Relaxed structures: Fm-3m Ir(100) on I4/mmm ZrH2(101)

4 cells of Ir(100) on 3 of ZrH2(101), with [01-1] along [10-1]; the film is strained by +4.5% and −2.9% in the plane and −0.6% along its normal. The learned potential PET-MAD placed the film on the substrate, for up to three pairs of terminations. DFT then relaxed up to 6 Å on each side of the interface, with the rest of the substrate held and the rest of the film rigid, and the same atoms of each slab alone.

The interface (H24Ir28Zr12), relaxed in r2SCAN+rVV10:
64
Lattice="-4.8123 2.9819 0 -0.3654 -5.9639 0 0 0 36" pbc="T T F"
H -2.765 -4.475 6.544
H -4.248 -1.493 6.544
H -0.918 -1.493 6.544
Zr -1.069 -3.468 7.408
Zr -2.551 -0.486 7.408
Zr -4.033 2.496 7.408
H -2.749 -2.429 8.068
H -4.231 0.552 8.068
H -0.901 0.552 8.068
H -1.295 -3.33 9.437
H -2.777 -0.348 9.437
H -4.259 2.634 9.437
Zr -2.967 -2.292 10.194
Zr -4.45 0.69 10.194
Zr -1.12 0.69 10.194
H -4.631 -1.261 10.877
H -1.301 -1.261 10.877
H -2.784 1.721 10.877
H -1.638 -5.166 12.278
H -3.119 -2.196 12.264
H -4.612 0.782 12.278
Zr -4.783 -1.164 12.968
Zr -1.473 -1.144 12.958
Zr -2.961 1.827 12.958
H -1.606 -3.132 13.656
H -3.095 -0.12 13.734
H -4.6 2.825 13.733
H -3.332 -4.096 15.038
H -4.713 -1.203 15.022
H -1.51 -1.153 15.037
H -4.734 0.892 15.732
H -1.419 0.864 15.728
Zr -1.552 -3.161 15.786
Zr -4.946 -3.095 15.958
Zr -3.121 -0.147 15.958
H -3.188 -2.147 16.412
Ir -0.306 -3.924 18.095
Ir -2.691 -2.443 18.104
Ir -1.317 -0.203 18.206
Ir -3.724 1.29 18.205
Ir -2.217 -4.297 20.008
Ir -0.82 -2.049 20.006
Ir -4.603 -2.787 20.063
Ir -3.237 -0.582 20.065
Ir -0.331 -3.909 21.945
Ir -2.706 -2.436 21.946
Ir -1.331 -0.192 21.936
Ir -3.739 1.297 21.938
Ir -2.209 -4.292 23.846
Ir -4.615 -2.801 23.846
Ir -0.823 -2.056 23.846
Ir -3.229 -0.565 23.846
Ir -0.312 -3.921 25.764
Ir -2.719 -2.43 25.764
Ir -1.333 -0.194 25.764
Ir -3.739 1.297 25.764
Ir -2.207 -4.294 27.676
Ir -4.613 -2.803 27.676
Ir -0.821 -2.058 27.676
Ir -3.227 -0.567 27.676
Ir -0.309 -3.922 29.484
Ir -2.716 -2.431 29.484
Ir -1.33 -0.194 29.484
Ir -3.736 1.297 29.484

The strained slab of Fm-3m Ir(100) alone (Ir28), relaxed in r2SCAN+rVV10:
28
Lattice="-4.8123 2.9819 0 -0.3654 -5.9639 0 0 0 25.6" pbc="T T F"
Ir -0.304 -3.925 7.168
Ir -2.71 -2.435 7.168
Ir -1.324 -0.198 7.168
Ir -3.73 1.293 7.168
Ir -2.2 -4.298 8.967
Ir -4.606 -2.808 8.967
Ir -0.814 -2.062 8.967
Ir -3.22 -0.571 8.967
Ir -0.304 -3.925 10.893
Ir -2.71 -2.434 10.893
Ir -1.324 -0.198 10.893
Ir -3.73 1.293 10.893
Ir -2.2 -4.298 12.799
Ir -4.606 -2.807 12.799
Ir -0.814 -2.061 12.799
Ir -3.22 -0.57 12.799
Ir -0.304 -3.926 14.717
Ir -2.71 -2.435 14.717
Ir -1.324 -0.199 14.717
Ir -3.73 1.292 14.717
Ir -2.198 -4.3 16.63
Ir -4.604 -2.809 16.63
Ir -0.812 -2.063 16.63
Ir -3.218 -0.572 16.63
Ir -0.301 -3.927 18.438
Ir -2.707 -2.436 18.438
Ir -1.321 -0.2 18.438
Ir -3.728 1.291 18.438
